Relaxed surfaces of HfTi2N (Cmmm)

Miller indices refer to the conventional cell with roughly a = 4.6 Å, b = 8.5 Å, c = 3.1 Å. A slab's termination, or an adsorbate's site, needn't be the most stable one. Unless it was free, the lattice is the bulk crystal's, which may come from another functional.

A (100) slab (7 Hf, 7 N and 14 Ti atoms), relaxed in r2SCAN:
28
Lattice="3.0473 0 0 0 8.4591 0 0 0 28.7998" pbc="T T F"
N 0 4.23 7.402
Ti 1.524 2.868 7.534
Ti 1.524 5.591 7.534
Hf 0 0 7.614
N 0 0 9.817
Ti 1.524 1.378 9.809
Hf 0 4.23 9.786
Ti 1.524 7.081 9.809
Hf 0 0 12.102
Ti 1.524 2.864 12.103
N 0 4.23 12.095
Ti 1.524 5.595 12.103
N 0 0 14.4
Ti 1.524 1.368 14.4
Hf 0 4.23 14.4
Ti 1.524 7.091 14.4
Hf 0 0 16.698
Ti 1.524 2.864 16.697
N 0 4.23 16.705
Ti 1.524 5.595 16.697
N 0 0 18.983
Ti 1.524 1.378 18.991
Hf 0 4.23 19.014
Ti 1.524 7.081 18.991
Hf 0 0 21.186
Ti 1.524 2.868 21.266
Ti 1.524 5.591 21.266
N 0 4.23 21.398

A (021) slab (6 Hf, 6 N and 12 Ti atoms), relaxed in r2SCAN:
24
Lattice="4.5999 0 0 2.3 5.2129 0 0 0 28.2367" pbc="T T F"
Ti 4.6 3.576 7.655
N 4.6 1.641 7.876
Hf 2.3 1.647 8.01
Ti 2.3 4.87 8.42
Ti 4.6 1.87 10.021
N 2.3 5.073 10.447
Hf 4.6 5.098 10.399
Ti 2.3 3.064 10.835
Ti 4.6 0.089 12.463
N 2.3 3.306 12.87
Hf 4.6 3.292 12.895
Ti 2.3 1.305 13.317
Ti 2.3 3.515 14.919
Hf 4.6 1.528 15.342
N 2.3 1.514 15.366
Ti 4.6 4.731 15.774
Ti 2.3 1.756 17.402
Hf 2.3 4.935 17.837
N 4.6 4.96 17.79
Ti 4.6 2.95 18.216
Ti 4.6 5.163 19.817
Hf 2.3 3.173 20.227
N 4.6 3.179 20.36
Ti 4.6 1.244 20.582

A (110) slab (4 Hf, 4 N and 8 Ti atoms), relaxed in r2SCAN with the first 6 atoms held:
16
Lattice="3.0473 0 0 0 4.8144 0 0 0 29.7967" pbc="T T F"
Ti 1.524 4.497 12.909
N 0 3.296 13.562
Ti 1.524 2.096 14.214
Hf 0 4.395 15.582
Ti 1.524 1.88 16.95
N 0 0.679 17.603
Hf 0 4.794 7.688
Ti 1.524 2.3 8.819
N 0 1.11 9.522
Ti 1.524 4.707 10.187
Hf 0 2.187 11.541
Ti 1.524 4.287 18.246
Hf 0 1.773 19.617
Ti 1.524 4.139 21.024
N 0 2.924 21.688
Ti 1.524 1.765 22.197

A (041) slab (7 Hf, 7 N and 14 Ti atoms), relaxed in r2SCAN:
28
Lattice="4.5999 0 0 2.3 7.4184 0 0 0 25.9322" pbc="T T F"
Ti 4.6 0.386 7.605
N 4.6 2.443 7.663
Hf 2.3 2.494 7.914
Ti 4.6 4.418 8.065
Ti 2.3 5.247 9.239
Hf 4.6 7.318 9.447
N 2.3 7.294 9.497
Ti 4.6 1.928 9.767
Ti 2.3 2.78 10.98
N 2.3 4.818 11.242
Hf 4.6 4.834 11.243
Ti 2.3 6.86 11.474
Ti 2.3 0.288 12.695
N 2.3 2.319 12.966
Hf 4.6 2.319 12.966
Ti 2.3 4.351 13.237
Ti 4.6 5.197 14.458
Hf 2.3 7.223 14.69
N 4.6 7.239 14.69
Ti 2.3 1.859 14.953
Ti 4.6 2.711 16.165
N 4.6 4.763 16.435
Hf 2.3 4.739 16.486
Ti 4.6 6.81 16.693
Ti 4.6 0.221 17.867
Hf 2.3 2.145 18.018
N 4.6 2.195 18.269
Ti 4.6 4.253 18.327
